Relaxed structures from a DFT study of a single Cu adatom on bare AlN(10-10)

They can include metastable forms and reference structures, such as a clean host or a free molecule. Learned potentials proposed many of the starting structures, and made any amorphous part.

A clean slab (48 Al and 48 N atoms), relaxed in r2SCAN+rVV10 with the first 48 atoms held:
96
Lattice="10.556 0 0 -4.6852 8.7729 0 0 0 24.4" pbc="T T F"
N 8.3 0.931 2
N 0.482 2.393 2
N 3.22 3.856 2
N 5.957 5.318 2
N -1.861 6.78 2
N 0.877 8.242 2
Al 1.306 0.851 2.201
Al 4.044 2.313 2.201
Al 6.782 3.775 2.201
Al -1.037 5.237 2.201
Al 1.701 6.699 2.201
Al 4.439 8.161 2.201
Al 6.656 0.716 2.763
N 3.024 0.928 2.84
Al -1.162 2.178 2.763
N 5.762 2.39 2.84
Al 1.576 3.64 2.763
N -2.057 3.853 2.84
Al 4.313 5.102 2.763
N 0.681 5.315 2.84
Al -3.505 6.564 2.763
N 3.419 6.777 2.84
Al -0.767 8.026 2.763
N -4.399 8.239 2.84
N 6.92 0.221 4.64
N -0.898 1.683 4.64
N 1.84 3.146 4.64
N 4.577 4.608 4.64
N -3.241 6.07 4.64
N -0.503 7.532 4.64
Al -0.009 0.019 4.68
Al 2.728 1.482 4.68
Al 5.466 2.944 4.68
Al -2.352 4.406 4.68
Al 0.386 5.868 4.68
Al 3.124 7.33 4.68
Al 5.277 0.003 5.512
N 1.644 0.218 5.535
Al 8.015 1.465 5.512
N 4.381 1.681 5.535
Al 0.197 2.927 5.512
N 7.119 3.143 5.535
Al 2.935 4.389 5.512
N -0.699 4.605 5.535
Al 5.673 5.851 5.512
N 2.039 6.067 5.535
Al -2.146 7.314 5.512
N 4.777 7.529 5.535
Al 1.368 0.734 7.346
N 8.29 0.949 7.323
Al 4.106 2.196 7.346
N 0.472 2.412 7.323
Al 6.844 3.659 7.346
N 3.21 3.874 7.323
Al -0.974 5.121 7.346
N 5.948 5.336 7.323
Al 1.763 6.583 7.346
N -1.87 6.798 7.323
Al 4.501 8.045 7.346
N 0.867 8.26 7.323
Al 6.637 0.75 8.178
N 3.011 0.952 8.217
Al -1.181 2.213 8.178
N 5.749 2.414 8.217
Al 1.557 3.675 8.178
N -2.069 3.876 8.217
Al 4.295 5.137 8.178
N 0.668 5.338 8.217
Al -3.523 6.599 8.178
N 3.406 6.801 8.217
Al -0.786 8.061 8.178
N -4.412 8.263 8.217
N 6.933 0.198 10.018
N -0.886 1.66 10.018
N 1.852 3.122 10.018
N 4.59 4.584 10.018
N -3.228 6.046 10.018
N -0.49 7.508 10.018
Al 2.747 1.447 10.095
Al 5.484 2.909 10.095
Al -2.334 4.372 10.095
Al 0.404 5.834 10.095
Al 3.142 7.296 10.095
Al -4.676 8.758 10.095
Al 5.215 0.119 10.658
Al 7.953 1.582 10.658
Al 0.135 3.044 10.658
Al 2.873 4.506 10.658
Al 5.61 5.968 10.658
Al -2.208 7.43 10.658
N 1.653 0.2 10.858
N 4.391 1.662 10.858
N 7.129 3.124 10.858
N -0.689 4.587 10.858
N 2.049 6.049 10.858
N 4.786 7.511 10.858

A clean slab (48 Al and 48 N atoms), relaxed in rev-vdW-DF2 with the first 48 atoms held:
96
Lattice="10.556 0 0 -4.6852 8.7729 0 0 0 24.4" pbc="T T F"
N 8.3 0.931 2
N 0.482 2.393 2
N 3.22 3.856 2
N 5.957 5.318 2
N -1.861 6.78 2
N 0.877 8.242 2
Al 1.306 0.851 2.201
Al 4.044 2.313 2.201
Al 6.782 3.775 2.201
Al -1.037 5.237 2.201
Al 1.701 6.699 2.201
Al 4.439 8.161 2.201
Al 6.656 0.716 2.763
N 3.024 0.928 2.84
Al -1.162 2.178 2.763
N 5.762 2.39 2.84
Al 1.576 3.64 2.763
N -2.057 3.853 2.84
Al 4.313 5.102 2.763
N 0.681 5.315 2.84
Al -3.505 6.564 2.763
N 3.419 6.777 2.84
Al -0.767 8.026 2.763
N -4.399 8.239 2.84
N 6.92 0.221 4.64
N -0.898 1.683 4.64
N 1.84 3.146 4.64
N 4.577 4.608 4.64
N -3.241 6.07 4.64
N -0.503 7.532 4.64
Al -0.009 0.019 4.68
Al 2.728 1.482 4.68
Al 5.466 2.944 4.68
Al -2.352 4.406 4.68
Al 0.386 5.868 4.68
Al 3.124 7.33 4.68
Al 5.277 0.003 5.512
N 1.644 0.218 5.535
Al 8.015 1.465 5.512
N 4.381 1.681 5.535
Al 0.197 2.927 5.512
N 7.119 3.143 5.535
Al 2.935 4.389 5.512
N -0.699 4.605 5.535
Al 5.673 5.851 5.512
N 2.039 6.067 5.535
Al -2.146 7.314 5.512
N 4.777 7.529 5.535
N 8.29 0.951 7.333
N 0.472 2.413 7.333
N 3.21 3.875 7.333
N 5.947 5.337 7.333
N -1.871 6.799 7.333
N 0.867 8.261 7.333
Al 1.369 0.733 7.359
Al 4.107 2.195 7.359
Al 6.845 3.657 7.359
Al -0.974 5.119 7.359
Al 1.764 6.581 7.359
Al 4.502 8.043 7.359
Al 6.639 0.748 8.202
N 3.01 0.954 8.244
Al -1.18 2.21 8.202
N 5.748 2.416 8.244
Al 1.558 3.673 8.202
N -2.07 3.878 8.244
Al 4.296 5.135 8.202
N 0.668 5.34 8.244
Al -3.522 6.597 8.202
N 3.405 6.802 8.244
Al -0.784 8.059 8.202
N -4.413 8.264 8.244
N 6.934 0.195 10.05
N -0.884 1.657 10.05
N 1.854 3.119 10.05
N 4.592 4.581 10.05
N -3.227 6.043 10.05
N -0.489 7.505 10.05
Al 2.749 1.443 10.13
Al 5.487 2.905 10.13
Al -2.332 4.368 10.13
Al 0.406 5.83 10.13
Al 3.144 7.292 10.13
Al -4.674 8.754 10.13
Al 5.219 0.113 10.712
Al 7.956 1.575 10.712
Al 0.138 3.037 10.712
Al 2.876 4.499 10.712
Al 5.614 5.961 10.712
Al -2.204 7.424 10.712
N 1.653 0.201 10.911
N 4.391 1.663 10.911
N 7.128 3.125 10.911
N -0.69 4.588 10.911
N 2.048 6.05 10.911
N 4.786 7.512 10.911

A clean slab (48 Al and 48 N atoms), relaxed in PBEsol with the first 48 atoms held:
96
Lattice="10.556 0 0 -4.6852 8.7729 0 0 0 24.4" pbc="T T F"
N 8.3 0.931 2
N 0.482 2.393 2
N 3.22 3.856 2
N 5.957 5.318 2
N -1.861 6.78 2
N 0.877 8.242 2
Al 1.306 0.851 2.201
Al 4.044 2.313 2.201
Al 6.782 3.775 2.201
Al -1.037 5.237 2.201
Al 1.701 6.699 2.201
Al 4.439 8.161 2.201
Al 6.656 0.716 2.763
N 3.024 0.928 2.84
Al -1.162 2.178 2.763
N 5.762 2.39 2.84
Al 1.576 3.64 2.763
N -2.057 3.853 2.84
Al 4.313 5.102 2.763
N 0.681 5.315 2.84
Al -3.505 6.564 2.763
N 3.419 6.777 2.84
Al -0.767 8.026 2.763
N -4.399 8.239 2.84
N 6.92 0.221 4.64
N -0.898 1.683 4.64
N 1.84 3.146 4.64
N 4.577 4.608 4.64
N -3.241 6.07 4.64
N -0.503 7.532 4.64
Al -0.009 0.019 4.68
Al 2.728 1.482 4.68
Al 5.466 2.944 4.68
Al -2.352 4.406 4.68
Al 0.386 5.868 4.68
Al 3.124 7.33 4.68
Al 5.277 0.003 5.512
N 1.644 0.218 5.535
Al 8.015 1.465 5.512
N 4.381 1.681 5.535
Al 0.197 2.927 5.512
N 7.119 3.143 5.535
Al 2.935 4.389 5.512
N -0.699 4.605 5.535
Al 5.673 5.851 5.512
N 2.039 6.067 5.535
Al -2.146 7.314 5.512
N 4.777 7.529 5.535
N 8.29 0.95 7.328
N 0.472 2.412 7.328
N 3.21 3.875 7.328
N 5.947 5.337 7.328
N -1.871 6.799 7.328
N 0.867 8.261 7.328
Al 1.369 0.733 7.352
Al 4.106 2.195 7.352
Al 6.844 3.657 7.352
Al -0.974 5.119 7.352
Al 1.764 6.582 7.352
Al 4.502 8.044 7.352
Al 6.638 0.749 8.19
N 3.01 0.954 8.231
Al -1.18 2.211 8.19
N 5.748 2.416 8.231
Al 1.558 3.674 8.19
N -2.07 3.878 8.231
Al 4.295 5.136 8.19
N 0.667 5.34 8.231
Al -3.523 6.598 8.19
N 3.405 6.802 8.231
Al -0.785 8.06 8.19
N -4.413 8.265 8.231
N 6.934 0.196 10.031
N -0.885 1.658 10.031
N 1.853 3.12 10.031
N 4.591 4.582 10.031
N -3.227 6.045 10.031
N -0.489 7.507 10.031
Al 2.748 1.444 10.111
Al 5.486 2.906 10.111
Al -2.332 4.369 10.111
Al 0.406 5.831 10.111
Al 3.143 7.293 10.111
Al -4.675 8.755 10.111
Al 5.214 0.122 10.673
Al 7.952 1.584 10.673
Al 0.134 3.046 10.673
Al 2.871 4.508 10.673
Al 5.609 5.97 10.673
Al -2.209 7.432 10.673
N 1.65 0.206 10.893
N 4.388 1.668 10.893
N 7.126 3.13 10.893
N -0.692 4.592 10.893
N 2.045 6.054 10.893
N 4.783 7.517 10.893
